Relaxed structures: I4/mmm Ba2SnO4(001) on Fm-3m CsF(100)

1 cell of Ba2SnO4(001) on 1 of CsF(100), with [100] along [011]; the film is strained by +1.5% and +1.5% in the plane and −0.8% along its normal. The learned potential PET-MAD placed the film on the substrate, for up to three pairs of terminations. DFT then relaxed up to 6 Å on each side of the interface, with the rest of the substrate held and the rest of the film rigid, and the same atoms of each slab alone.

The interface (6 Ba, 7 Cs, 7 F, 12 O and 3 Sn atoms), relaxed in r2SCAN+rVV10:
35
Lattice="4.2077 0 0 0 4.2077 0 0 0 51.2" pbc="T T F"
Cs 4.205 0.002 6.627
F 2.099 2.104 6.738
F 4.207 0.008 9.57
Cs 2.111 2.112 9.641
Cs 0 0 12.629
F 2.104 2.104 12.629
F 0 0 15.604
Cs 2.104 2.104 15.604
Cs 0 0 18.58
F 2.104 2.104 18.58
F 0 0.004 21.527
Cs 2.104 2.108 21.589
Cs 4.191 0.009 24.534
F 2.087 2.113 24.757
O 4.184 0.011 27.351
Ba 2.082 2.115 27.471
O 2.08 0.011 29.385
Sn 4.184 0.011 29.385
O 4.184 2.116 29.385
Ba 2.08 2.115 31.296
O 4.184 0.011 31.438
O 2.08 2.115 33.902
Ba 4.184 0.011 34.039
O 2.082 0.011 35.958
Sn 2.081 2.115 35.958
O 4.185 2.115 35.959
Ba 4.185 0.011 37.878
O 2.08 2.115 38.015
O 4.184 0.017 40.474
Ba 2.076 2.115 40.612
O 2.078 0.012 42.524
Sn 4.181 0.013 42.527
O 4.183 2.118 42.524
Ba 2.081 2.115 44.435
O 4.18 0.016 44.552

The strained slab of I4/mmm Ba2SnO4(001) alone (6 Ba, 12 O and 3 Sn atoms), relaxed in r2SCAN+rVV10:
21
Lattice="4.2077 0 0 0 4.2077 0 0 0 30.24" pbc="T T F"
O 4.182 0.011 6.518
Ba 2.078 2.115 6.652
O 2.078 0.011 8.548
Sn 4.182 0.011 8.543
O 4.182 2.115 8.548
Ba 2.078 2.115 10.467
O 4.182 0.011 10.597
O 2.079 2.114 13.065
Ba 4.183 0.01 13.202
O 2.081 0.01 15.121
Sn 2.08 2.114 15.122
O 4.184 2.114 15.122
Ba 4.184 0.01 17.041
O 2.079 2.114 17.178
O 4.183 0.016 19.637
Ba 2.075 2.114 19.775
O 2.077 0.011 21.687
Sn 4.18 0.012 21.69
O 4.182 2.117 21.687
Ba 2.08 2.115 23.599
O 4.179 0.015 23.716
